Relaxed structures from a DFT study of these cases:
- bis(diethylamino)silane adsorbed on a full inhibitor layer of aniline (bound by aniline → C6H6N* + ½ H2; 2.0 per nm²) on bare W(110)
- the reaction SiH2(NEt2)2 → SiH(NEt2)2* + H* (SiH2(NEt2)2 = bis(diethylamino)silane) at a full inhibitor layer of aniline (bound by aniline → C6H6N* + ½ H2; 2.0 per nm²) on bare W(110)
- bis(diethylamino)silane adsorbed on a full inhibitor layer of aniline (bound by aniline → C6H6N* + ½ H2; 2.0 per nm²), less one molecule per cell, on bare W(110)
- the reaction SiH2(NEt2)2 → SiH(NEt2)2* + H* (SiH2(NEt2)2 = bis(diethylamino)silane) at a full inhibitor layer of aniline (bound by aniline → C6H6N* + ½ H2; 2.0 per nm²), less one molecule per cell, on bare W(110)

They can include metastable forms and reference structures, such as a clean host or a free molecule. Learned potentials proposed many of the starting structures, and made any amorphous part.

A slab (C26H40N5SiW84), relaxed in r2SCAN+rVV10 with the first 42 atoms held:
156
Lattice="12.9382 0 0 -5.9863 11.47 0 0 0 25" pbc="T T F"
W 3.862 0.273 6
W 11.586 0.819 6
W 6.373 1.365 6
W 1.159 1.912 6
W 8.883 2.458 6
W 3.669 3.004 6
W -1.545 3.55 6
W 6.179 4.096 6
W 0.965 4.643 6
W 8.69 5.189 6
W 3.476 5.735 6
W -1.738 6.281 6
W 5.986 6.827 6
W 0.772 7.374 6
W 8.497 7.92 6
W 3.283 8.466 6
W -1.931 9.012 6
W 5.793 9.558 6
W 0.579 10.104 6
W -4.635 10.651 6
W 3.09 11.197 6
W 0 0 8.235
W 7.724 0.546 8.235
W 2.51 1.092 8.235
W 10.235 1.639 8.235
W 5.021 2.185 8.235
W -0.193 2.731 8.235
W 7.531 3.277 8.235
W 2.317 3.823 8.235
W 10.042 4.37 8.235
W 4.828 4.916 8.235
W -0.386 5.462 8.235
W 7.338 6.008 8.235
W 2.124 6.554 8.235
W -3.09 7.101 8.235
W 4.635 7.647 8.235
W -0.579 8.193 8.235
W 7.145 8.739 8.235
W 1.931 9.285 8.235
W -3.283 9.832 8.235
W 4.441 10.378 8.235
W -0.772 10.924 8.235
W 0.94 4.629 10.44
W -1.719 6.272 10.446
W 8.482 7.949 10.446
W 3.852 0.256 10.513
W 11.593 0.832 10.475
W 6.363 1.328 10.456
W 1.176 1.906 10.504
W 8.858 2.461 10.459
W 3.687 3.01 10.496
W -1.571 3.54 10.475
W 6.181 4.084 10.454
W 8.689 5.21 10.453
W 3.474 5.729 10.467
W 5.963 6.82 10.475
W 0.768 7.385 10.452
W 3.299 8.49 10.47
W -1.939 9.011 10.512
W 5.797 9.585 10.488
W 0.594 10.092 10.481
W -4.628 10.662 10.481
W 3.105 11.21 10.481
W 7.492 3.288 12.535
W 5.009 2.189 12.633
W -0.433 5.434 12.618
W 7.362 5.972 12.639
W 2.136 6.58 12.559
W -3.098 7.002 12.593
W 4.679 7.653 12.638
W 7.156 8.713 12.596
W 1.995 9.262 12.637
W 0.046 0.024 12.734
W 7.666 0.54 12.73
W 2.559 1.057 12.707
W 10.191 1.637 12.697
W -0.184 2.756 12.747
W 2.225 3.933 12.7
W 10.067 4.361 12.716
W -0.502 8.137 12.693
W 4.498 10.388 12.685
W -0.749 10.871 12.732
W 4.947 4.914 12.802
W -3.284 9.838 12.817
N 3.747 1.917 14.347
N 10.014 3.045 14.436
N -0.588 6.782 14.382
H 7.84 0.957 14.501
C 3.947 6.099 14.55
C 8.614 7.07 14.479
C 3.757 3.326 14.577
C 2.568 5.472 14.556
C -1.88 7.327 14.623
C -4.457 8.557 14.594
H -0.995 11.003 14.581
C 11.038 2.11 14.699
C -3.019 6.44 14.697
H 2.714 9.6 14.706
C 5.613 11.149 14.746
C 10.576 0.725 14.78
C 2.495 4.013 14.807
H 7.759 6.461 14.833
H 3.996 7.172 14.816
C 0.423 1.424 14.88
C -0.518 2.527 14.905
H 9.158 2.813 14.928
C 5.011 3.94 14.949
C 0.036 0.049 14.96
C -2.02 8.725 14.961
H 7.525 8.893 15.021
C -3.298 9.334 15.03
Si 0.576 11.35 14.995
H 4.25 1.392 15.057
C 5.076 5.338 15.051
H 1.806 6.011 15.129
H 0.105 7.013 15.088
H 5.341 10.158 15.11
H 1.438 1.634 15.2
H 10.023 5.459 15.152
H 9.671 0.53 15.344
H 5.828 3.306 15.257
H -1.16 9.219 15.388
H -5.268 10.823 15.419
H -0.318 3.392 15.53
H 5.922 5.839 15.5
H 2.015 8.144 15.455
H 1.812 3.632 15.561
H -3.421 10.224 15.635
C 2.274 9.193 15.651
H 7.714 2.281 15.963
N 1.115 9.983 15.981
N 6.042 1.083 16.23
H 4.255 8.654 16.34
H 4.237 0.155 16.714
C 3.402 9.246 16.681
C 7.068 1.964 16.788
H 3.744 10.271 16.839
H 3.743 2.661 16.863
H -0.371 7.705 16.914
C 4.948 0.847 17.183
H 6.597 2.882 17.157
C 0.554 9.644 17.293
H -0.431 10.089 17.372
H 1.3 7.579 17.484
H 8.457 0.483 17.554
C 0.376 8.152 17.572
H 3.09 8.841 17.645
C 4.185 2.08 17.668
C 7.932 1.375 17.899
H 5.309 0.339 18.087
H 1.157 10.08 18.104
H 8.676 2.107 18.224
H 3.379 1.745 18.324
H 4.819 2.746 18.255
H 0.014 8.03 18.595
H 7.335 1.101 18.772

A slab (C26H40N5SiW84), relaxed in r2SCAN+rVV10 with the first 42 atoms held:
156
Lattice="12.9382 0 0 -5.9863 11.47 0 0 0 25" pbc="T T F"
W 3.862 0.273 6
W 11.586 0.819 6
W 6.373 1.365 6
W 1.159 1.912 6
W 8.883 2.458 6
W 3.669 3.004 6
W -1.545 3.55 6
W 6.179 4.096 6
W 0.965 4.643 6
W 8.69 5.189 6
W 3.476 5.735 6
W -1.738 6.281 6
W 5.986 6.827 6
W 0.772 7.374 6
W 8.497 7.92 6
W 3.283 8.466 6
W -1.931 9.012 6
W 5.793 9.558 6
W 0.579 10.104 6
W -4.635 10.651 6
W 3.09 11.197 6
W 0 0 8.235
W 7.724 0.546 8.235
W 2.51 1.092 8.235
W 10.235 1.639 8.235
W 5.021 2.185 8.235
W -0.193 2.731 8.235
W 7.531 3.277 8.235
W 2.317 3.823 8.235
W 10.042 4.37 8.235
W 4.828 4.916 8.235
W -0.386 5.462 8.235
W 7.338 6.008 8.235
W 2.124 6.554 8.235
W -3.09 7.101 8.235
W 4.635 7.647 8.235
W -0.579 8.193 8.235
W 7.145 8.739 8.235
W 1.931 9.285 8.235
W -3.283 9.832 8.235
W 4.441 10.378 8.235
W -0.772 10.924 8.235
W 6.176 4.09 10.441
W 0.943 4.629 10.44
W -1.716 6.273 10.445
W 8.483 7.946 10.444
W 3.853 0.255 10.508
W 11.595 0.828 10.47
W 6.367 1.336 10.465
W 1.176 1.902 10.502
W 8.858 2.459 10.462
W 3.685 3.01 10.497
W -1.567 3.54 10.47
W 8.685 5.205 10.451
W 3.471 5.732 10.471
W 5.963 6.82 10.473
W 0.77 7.386 10.456
W 3.297 8.491 10.472
W -1.94 9.008 10.508
W 5.796 9.582 10.488
W 0.596 10.096 10.488
W -4.629 10.66 10.48
W 3.105 11.211 10.483
W 7.498 3.286 12.544
W 4.972 2.19 12.632
W -0.429 5.433 12.619
W 7.365 5.959 12.636
W 2.14 6.582 12.567
W -3.099 6.997 12.589
W 4.683 7.646 12.642
W 7.16 8.714 12.593
W 1.992 9.277 12.635
W 0.036 0.012 12.74
W 2.548 1.048 12.712
W 10.215 1.636 12.682
W -0.177 2.753 12.744
W 2.228 3.928 12.701
W 10.078 4.356 12.708
W -0.502 8.138 12.694
W 4.485 10.383 12.681
W -0.751 10.874 12.711
W 7.657 0.548 12.776
W 4.957 4.917 12.795
W -3.282 9.841 12.816
H 7.51 1.972 13.949
N 3.738 1.869 14.369
N 10.016 3.052 14.424
N -0.586 6.782 14.382
C 8.615 7.067 14.476
C 3.757 3.275 14.593
C 2.588 5.437 14.557
C 3.967 6.064 14.565
C -1.88 7.324 14.62
C -4.456 8.554 14.59
H -0.897 10.98 14.593
C 11.021 2.108 14.707
C -3.017 6.439 14.695
C 5.567 11.141 14.747
C 10.544 0.73 14.776
C 2.505 3.979 14.81
H 7.76 6.46 14.832
H 2.715 9.411 14.826
C 0.401 1.397 14.883
C -0.53 2.509 14.902
H 9.144 2.837 14.896
C 5.022 3.887 14.933
H 4.017 7.131 14.85
C -2.019 8.726 14.942
C -0.005 0.026 14.963
C 5.092 5.286 15.048
H 7.523 8.888 15.013
C -3.299 9.335 15.023
Si 0.658 11.259 15.038
H 4.252 1.335 15.064
H 10.025 5.457 15.147
H 1.819 5.981 15.114
H 0.107 7.036 15.079
H 5.281 10.152 15.11
H 1.416 1.595 15.208
H 5.838 3.248 15.242
H 9.61 0.538 15.297
H -1.154 9.219 15.357
H -5.318 10.794 15.431
H -0.32 3.373 15.526
H 5.945 5.774 15.498
H 1.808 3.603 15.554
H -3.421 10.222 15.633
H 2.062 8.005 15.664
C 2.272 9.075 15.788
H 8.04 1.855 16.036
N 1.062 9.83 16.017
N 6.165 1.021 16.26
H 4.238 8.652 16.592
H 4.289 0.245 16.745
C 7.263 1.822 16.803
C 3.359 9.252 16.847
H 3.983 2.752 16.941
H 6.94 2.864 16.948
H -0.391 7.545 16.944
H 3.67 10.296 16.918
C 5.065 0.86 17.218
C 0.432 9.534 17.306
H -0.569 9.959 17.302
C 0.281 8.051 17.64
C 4.431 2.151 17.73
H 1.231 7.515 17.655
H 3.022 8.931 17.835
H 8.271 0.306 17.986
H 5.385 0.299 18.105
C 7.892 1.323 18.101
H 0.967 10.02 18.135
H 5.157 2.775 18.255
H 3.647 1.895 18.446
H 8.73 1.968 18.375
H -0.161 7.958 18.634
H 7.185 1.331 18.932

A slab (C20H34N4SiW84), relaxed in r2SCAN+rVV10 with the first 42 atoms held:
143
Lattice="12.9382 0 0 -5.9863 11.47 0 0 0 25" pbc="T T F"
W 3.862 0.273 6
W 11.586 0.819 6
W 6.373 1.365 6
W 1.159 1.912 6
W 8.883 2.458 6
W 3.669 3.004 6
W -1.545 3.55 6
W 6.179 4.096 6
W 0.965 4.643 6
W 8.69 5.189 6
W 3.476 5.735 6
W -1.738 6.281 6
W 5.986 6.827 6
W 0.772 7.374 6
W 8.497 7.92 6
W 3.283 8.466 6
W -1.931 9.012 6
W 5.793 9.558 6
W 0.579 10.104 6
W -4.635 10.651 6
W 3.09 11.197 6
W 0 0 8.235
W 7.724 0.546 8.235
W 2.51 1.092 8.235
W 10.235 1.639 8.235
W 5.021 2.185 8.235
W -0.193 2.731 8.235
W 7.531 3.277 8.235
W 2.317 3.823 8.235
W 10.042 4.37 8.235
W 4.828 4.916 8.235
W -0.386 5.462 8.235
W 7.338 6.008 8.235
W 2.124 6.554 8.235
W -3.09 7.101 8.235
W 4.635 7.647 8.235
W -0.579 8.193 8.235
W 7.145 8.739 8.235
W 1.931 9.285 8.235
W -3.283 9.832 8.235
W 4.441 10.378 8.235
W -0.772 10.924 8.235
W 6.387 1.339 10.429
W 8.868 2.475 10.438
W 0.78 7.372 10.435
W 3.86 0.279 10.501
W 11.592 0.82 10.477
W 1.169 1.899 10.5
W 3.688 3.005 10.48
W -1.573 3.54 10.465
W 6.179 4.078 10.462
W 0.935 4.64 10.451
W 8.698 5.213 10.474
W 3.468 5.738 10.457
W -1.741 6.286 10.483
W 5.972 6.815 10.483
W 8.504 7.927 10.484
W 3.289 8.475 10.487
W -1.94 9.004 10.465
W 5.803 9.567 10.5
W 0.576 10.091 10.47
W -4.628 10.672 10.473
W 3.102 11.201 10.471
W 7.474 3.267 12.544
W 7.693 0.524 12.608
W -0.415 5.419 12.582
W 7.355 5.982 12.62
W 7.16 8.678 12.602
W 1.968 9.316 12.629
W -0.731 10.912 12.639
W 2.593 1.117 12.734
W 10.17 1.641 12.664
W 5.052 2.156 12.672
W -0.213 2.7 12.75
W 2.22 3.874 12.665
W 10.093 4.37 12.696
W 4.799 4.923 12.731
W 2.106 6.584 12.657
W 4.681 7.629 12.681
W -0.561 8.187 12.657
W -3.254 9.853 12.682
W 4.455 10.373 12.723
W -3.102 7.038 12.77
W -5.947 11.443 12.752
N 3.925 2.304 14.416
N 9.975 3.057 14.423
H -0.523 7.943 14.45
H -3.366 9.758 14.521
C 3.634 3.723 14.567
Si -1.966 8.835 14.646
C 10.957 2.073 14.688
C 4.167 6.133 14.72
C 5.484 11.095 14.749
C 10.465 0.697 14.768
C 2.22 4 14.818
C 1.8 5.392 14.807
C 2.735 6.47 14.85
C 0.343 1.315 14.871
C -0.581 2.449 14.891
H 9.106 2.86 14.916
C 4.636 4.749 14.877
H 7.705 5.743 14.96
C 6.874 11.421 14.974
H 4.853 6.896 15.107
N -2.943 7.313 15.114
H 5.175 10.113 15.121
H 1.355 1.507 15.211
H 0.797 5.584 15.185
H 8.138 8.264 15.242
H 9.544 0.517 15.315
H 4.129 1.804 15.276
H -1.206 6.183 15.291
H 5.528 4.509 15.441
H 2.47 7.367 15.397
H -5.396 10.7 15.425
H 1.687 3.311 15.46
H -0.376 3.285 15.556
H 0.628 9.218 15.565
H -2.655 5.299 15.669
H 6.472 0.233 15.768
C -2.159 6.26 15.817
C 8.69 7.503 15.8
C 7.839 6.254 15.93
H 2.887 0.263 15.993
N -1.338 9.646 16.06
H 6.855 6.523 16.316
C 0.08 9.673 16.395
H 8.279 5.514 16.602
C 0.655 11.062 16.641
H -4.079 7.895 16.81
H 1.734 10.986 16.805
C 3.335 0.116 16.978
H 4.183 0.794 17.083
H -3.135 9.522 17.127
C -2.226 10.128 17.112
C -1.905 6.507 17.299
H 0.266 9.048 17.286
H 6.208 0.07 17.522
H -1.443 7.48 17.468
H 2.593 0.378 17.737
H -1.223 5.738 17.67
H -2.816 6.448 17.898
H -1.742 9.965 18.085

A slab (C20H34N4SiW84), relaxed in r2SCAN+rVV10 with the first 42 atoms held:
143
Lattice="12.9382 0 0 -5.9863 11.47 0 0 0 25" pbc="T T F"
W 3.862 0.273 6
W 11.586 0.819 6
W 6.373 1.365 6
W 1.159 1.912 6
W 8.883 2.458 6
W 3.669 3.004 6
W -1.545 3.55 6
W 6.179 4.096 6
W 0.965 4.643 6
W 8.69 5.189 6
W 3.476 5.735 6
W -1.738 6.281 6
W 5.986 6.827 6
W 0.772 7.374 6
W 8.497 7.92 6
W 3.283 8.466 6
W -1.931 9.012 6
W 5.793 9.558 6
W 0.579 10.104 6
W -4.635 10.651 6
W 3.09 11.197 6
W 0 0 8.235
W 7.724 0.546 8.235
W 2.51 1.092 8.235
W 10.235 1.639 8.235
W 5.021 2.185 8.235
W -0.193 2.731 8.235
W 7.531 3.277 8.235
W 2.317 3.823 8.235
W 10.042 4.37 8.235
W 4.828 4.916 8.235
W -0.386 5.462 8.235
W 7.338 6.008 8.235
W 2.124 6.554 8.235
W -3.09 7.101 8.235
W 4.635 7.647 8.235
W -0.579 8.193 8.235
W 7.145 8.739 8.235
W 1.931 9.285 8.235
W -3.283 9.832 8.235
W 4.441 10.378 8.235
W -0.772 10.924 8.235
W 6.38 1.341 10.442
W 8.867 2.48 10.44
W 0.937 4.634 10.446
W 3.847 0.276 10.483
W 11.594 0.823 10.477
W 1.165 1.906 10.504
W 3.681 3.011 10.505
W -1.572 3.538 10.464
W 6.178 4.082 10.46
W 8.691 5.208 10.459
W 3.466 5.728 10.479
W -1.74 6.292 10.473
W 5.967 6.815 10.488
W 0.77 7.384 10.453
W 8.498 7.935 10.481
W 3.295 8.471 10.481
W -1.923 9.016 10.491
W 5.8 9.57 10.503
W 0.589 10.079 10.458
W -4.629 10.661 10.472
W 3.101 11.205 10.472
W 7.493 3.264 12.523
W 7.712 0.554 12.608
W -0.423 5.426 12.564
W 7.354 6.007 12.621
W 2.098 6.572 12.603
W 7.16 8.693 12.615
W 1.975 9.27 12.616
W 2.548 1.072 12.678
W 10.179 1.649 12.673
W 5.032 2.142 12.669
W 2.214 3.927 12.731
W 10.084 4.376 12.69
W -3.098 7.075 12.653
W 4.664 7.633 12.675
W -0.586 8.132 12.739
W -3.247 9.828 12.718
W 4.477 10.376 12.714
W -0.713 10.879 12.664
W -0.187 2.724 12.753
W 4.932 4.88 12.793
W -5.951 11.454 12.758
H 0.953 10.709 13.718
N 3.74 1.857 14.352
N 9.99 3.093 14.428
C 3.781 3.26 14.63
C 2.631 5.436 14.588
C 4.016 6.048 14.57
H -3.055 6.334 14.619
H -3.162 9.602 14.631
C 10.971 2.109 14.694
C 10.475 0.735 14.778
C 2.528 3.974 14.833
Si -1.555 9.889 14.768
C 5.493 11.132 14.756
C 0.347 1.36 14.926
C -0.57 2.485 14.906
H 9.122 2.898 14.921
H 4.074 7.12 14.856
C 5.049 3.863 14.97
C 5.155 5.267 15.029
C 6.881 11.468 14.991
H 4.015 1.235 15.105
H 1.87 5.988 15.147
H 1.305 7.888 15.097
N -0.773 8.253 15.105
H 5.189 10.151 15.13
H 1.364 1.563 15.242
H 9.553 0.556 15.326
H 5.879 3.229 15.265
H 6.036 5.756 15.427
H -5.379 10.73 15.397
H -0.357 3.346 15.533
H 0.865 9.523 15.489
H 1.841 3.606 15.592
C -2.896 6.917 15.564
H -3.517 7.809 15.576
H 5.904 0.636 15.67
H -0.878 6.231 15.66
C 0.596 8.481 15.687
C -1.438 7.159 15.852
H 9.645 6.213 16.302
N -1.535 10.766 16.288
C 5.385 0.376 16.601
H 4.83 1.274 16.914
H -1.355 7.371 16.922
H -3.021 9.519 17.023
H 2.08 0.403 17.105
C 0.816 8.188 17.165
H 0.754 7.123 17.393
H 1.827 8.516 17.418
C -2.4 10.344 17.385
H 1.151 10.796 17.354
C 6.429 0.089 17.674
H 0.122 8.726 17.811
H 6.992 1.003 17.88
C -3.311 11.445 17.915
H -1.811 9.932 18.219
H 3.241 0.781 18.386
H -0.008 11.236 18.615
H -3.995 11.043 18.665

A slab (C20H34N4SiW84), relaxed in r2SCAN+rVV10 with the first 42 atoms held:
143
Lattice="12.9382 0 0 -5.9863 11.47 0 0 0 25" pbc="T T F"
W 3.862 0.273 6
W 11.586 0.819 6
W 6.373 1.365 6
W 1.159 1.912 6
W 8.883 2.458 6
W 3.669 3.004 6
W -1.545 3.55 6
W 6.179 4.096 6
W 0.965 4.643 6
W 8.69 5.189 6
W 3.476 5.735 6
W -1.738 6.281 6
W 5.986 6.827 6
W 0.772 7.374 6
W 8.497 7.92 6
W 3.283 8.466 6
W -1.931 9.012 6
W 5.793 9.558 6
W 0.579 10.104 6
W -4.635 10.651 6
W 3.09 11.197 6
W 0 0 8.235
W 7.724 0.546 8.235
W 2.51 1.092 8.235
W 10.235 1.639 8.235
W 5.021 2.185 8.235
W -0.193 2.731 8.235
W 7.531 3.277 8.235
W 2.317 3.823 8.235
W 10.042 4.37 8.235
W 4.828 4.916 8.235
W -0.386 5.462 8.235
W 7.338 6.008 8.235
W 2.124 6.554 8.235
W -3.09 7.101 8.235
W 4.635 7.647 8.235
W -0.579 8.193 8.235
W 7.145 8.739 8.235
W 1.931 9.285 8.235
W -3.283 9.832 8.235
W 4.441 10.378 8.235
W -0.772 10.924 8.235
W 6.387 1.339 10.43
W 8.868 2.474 10.439
W 0.781 7.371 10.435
W 3.861 0.279 10.5
W 11.592 0.821 10.477
W 1.169 1.899 10.5
W 3.688 3.004 10.48
W -1.573 3.54 10.465
W 6.179 4.078 10.463
W 0.934 4.641 10.451
W 8.698 5.212 10.474
W 3.467 5.737 10.458
W -1.741 6.285 10.484
W 5.972 6.816 10.484
W 8.503 7.927 10.484
W 3.288 8.473 10.488
W -1.94 9.004 10.465
W 5.803 9.568 10.5
W 0.576 10.09 10.471
W -4.629 10.672 10.472
W 3.102 11.201 10.472
W 7.473 3.267 12.544
W 7.693 0.522 12.609
W -0.418 5.418 12.583
W 7.356 5.983 12.623
W 7.161 8.678 12.603
W 1.968 9.317 12.631
W -0.73 10.913 12.64
W 2.59 1.116 12.73
W 10.17 1.641 12.666
W 5.051 2.154 12.675
W -0.214 2.699 12.748
W 2.217 3.874 12.667
W 10.091 4.37 12.697
W 4.799 4.924 12.728
W 2.107 6.583 12.659
W 4.684 7.63 12.681
W -0.56 8.187 12.657
W -3.254 9.854 12.681
W 4.454 10.373 12.722
W -3.104 7.039 12.77
W -5.95 11.445 12.753
N 3.933 2.309 14.42
N 9.966 3.058 14.427
H -0.525 7.938 14.449
H -3.364 9.766 14.519
C 3.635 3.726 14.568
Si -1.965 8.838 14.644
C 10.945 2.074 14.698
C 4.154 6.14 14.707
C 10.457 0.699 14.777
C 2.22 3.997 14.817
C 1.792 5.386 14.802
C 2.72 6.471 14.846
C 5.476 11.098 14.756
C 0.333 1.32 14.874
C -0.591 2.452 14.89
H 9.095 2.862 14.914
C 4.633 4.759 14.874
H 7.736 5.736 14.957
C 6.866 11.426 14.975
H 4.835 6.911 15.091
N -2.948 7.322 15.115
H 5.169 10.117 15.13
H 1.345 1.514 15.212
H 0.788 5.572 15.179
H 8.134 8.276 15.225
H 9.53 0.515 15.311
H 4.134 1.808 15.28
H -1.218 6.181 15.301
H 5.525 4.528 15.443
H 2.453 7.363 15.401
H -5.402 10.706 15.427
H -0.383 3.292 15.548
H 1.689 3.306 15.458
H 0.633 9.219 15.557
H -2.674 5.309 15.68
H 6.485 0.233 15.767
C -2.171 6.268 15.824
C 8.681 7.518 15.792
C 7.83 6.27 15.92
H 2.893 0.271 15.996
N -1.332 9.651 16.055
H 6.83 6.541 16.263
C 0.086 9.673 16.389
H 8.248 5.546 16.624
C 0.666 11.06 16.638
H -4.095 7.916 16.801
H 1.744 10.981 16.803
C 3.345 0.121 16.979
H 4.194 0.798 17.082
H -3.128 9.526 17.124
C -2.218 10.132 17.109
C -1.92 6.522 17.305
H 0.271 9.045 17.278
H 6.219 0.067 17.52
H -1.44 7.487 17.468
H 2.606 0.382 17.741
H -1.255 5.743 17.687
H -2.835 6.487 17.9
H -1.733 9.966 18.081

A slab (C20H34N4SiW84), relaxed in r2SCAN+rVV10 with the first 42 atoms held:
143
Lattice="12.9382 0 0 -5.9863 11.47 0 0 0 25" pbc="T T F"
W 3.862 0.273 6
W 11.586 0.819 6
W 6.373 1.365 6
W 1.159 1.912 6
W 8.883 2.458 6
W 3.669 3.004 6
W -1.545 3.55 6
W 6.179 4.096 6
W 0.965 4.643 6
W 8.69 5.189 6
W 3.476 5.735 6
W -1.738 6.281 6
W 5.986 6.827 6
W 0.772 7.374 6
W 8.497 7.92 6
W 3.283 8.466 6
W -1.931 9.012 6
W 5.793 9.558 6
W 0.579 10.104 6
W -4.635 10.651 6
W 3.09 11.197 6
W 0 0 8.235
W 7.724 0.546 8.235
W 2.51 1.092 8.235
W 10.235 1.639 8.235
W 5.021 2.185 8.235
W -0.193 2.731 8.235
W 7.531 3.277 8.235
W 2.317 3.823 8.235
W 10.042 4.37 8.235
W 4.828 4.916 8.235
W -0.386 5.462 8.235
W 7.338 6.008 8.235
W 2.124 6.554 8.235
W -3.09 7.101 8.235
W 4.635 7.647 8.235
W -0.579 8.193 8.235
W 7.145 8.739 8.235
W 1.931 9.285 8.235
W -3.283 9.832 8.235
W 4.441 10.378 8.235
W -0.772 10.924 8.235
W 6.388 1.339 10.431
W 8.869 2.475 10.438
W 0.791 7.366 10.426
W 3.86 0.279 10.496
W 11.592 0.823 10.476
W 1.169 1.901 10.5
W 3.688 3.006 10.479
W -1.574 3.54 10.463
W 6.178 4.081 10.46
W 0.939 4.64 10.46
W 8.699 5.214 10.475
W 3.469 5.738 10.463
W -1.739 6.282 10.485
W 5.971 6.818 10.482
W 8.505 7.929 10.483
W 3.288 8.471 10.491
W -1.939 9.004 10.46
W 5.802 9.568 10.501
W 0.577 10.092 10.471
W -4.633 10.675 10.469
W 3.103 11.201 10.472
W 7.476 3.268 12.543
W 7.701 0.533 12.609
W -0.436 5.423 12.588
W 7.362 5.988 12.615
W -0.586 8.211 12.649
W 7.167 8.682 12.602
W 1.967 9.325 12.626
W -0.719 10.9 12.647
W 2.59 1.117 12.733
W 10.172 1.646 12.669
W 5.057 2.151 12.662
W -0.208 2.708 12.746
W 2.23 3.868 12.669
W 10.086 4.372 12.697
W 4.803 4.922 12.727
W 2.118 6.575 12.696
W 4.679 7.627 12.683
W -3.256 9.859 12.66
W 4.461 10.375 12.722
W -5.954 11.453 12.749
W -3.101 7.049 12.79
H 0.346 6.892 13.632
N 3.935 2.276 14.41
N 9.971 3.062 14.43
H -3.294 9.769 14.511
C 3.67 3.698 14.572
Si -1.935 8.806 14.635
C 10.951 2.079 14.702
C 4.253 6.099 14.748
C 10.465 0.704 14.783
C 2.269 4 14.847
C 5.482 11.104 14.757
C 0.34 1.326 14.874
C -0.585 2.457 14.889
H 9.1 2.864 14.917
C 4.691 4.705 14.881
C 1.892 5.389 14.938
C 2.829 6.447 14.916
H 7.623 5.8 14.968
C 6.874 11.432 14.972
H 4.957 6.845 15.13
N -2.975 7.32 15.123
H 5.179 10.122 15.132
H 1.354 1.516 15.212
H 8.118 8.289 15.236
H 9.537 0.519 15.316
H 4.148 1.77 15.264
H 0.9 5.594 15.328
H -1.208 6.252 15.34
H 1.72 3.288 15.447
H 5.597 4.44 15.409
H 2.588 7.368 15.434
H -5.391 10.709 15.413
H -0.375 3.3 15.545
H 0.638 9.031 15.497
H -2.638 5.301 15.654
H 6.657 0.041 15.763
C -2.183 6.279 15.834
C 8.662 7.528 15.805
C 7.804 6.286 15.943
H 2.968 0.208 16.054
N -1.275 9.568 16.061
H 6.838 6.552 16.375
C 0.15 9.501 16.359
H 8.265 5.526 16.578
C 0.81 10.847 16.624
H -4.107 7.931 16.81
H 1.884 10.708 16.78
C 3.48 0.065 17.008
H 4.357 0.715 17.036
C -2.111 10.069 17.147
H 0.322 8.84 17.226
H -3.03 9.48 17.206
C -1.985 6.501 17.328
H -1.548 7.478 17.534
H 0.407 11.335 17.514
H -1.299 5.739 17.707
H 2.802 0.368 17.811
H -2.913 6.411 17.896
H -1.591 9.911 18.102
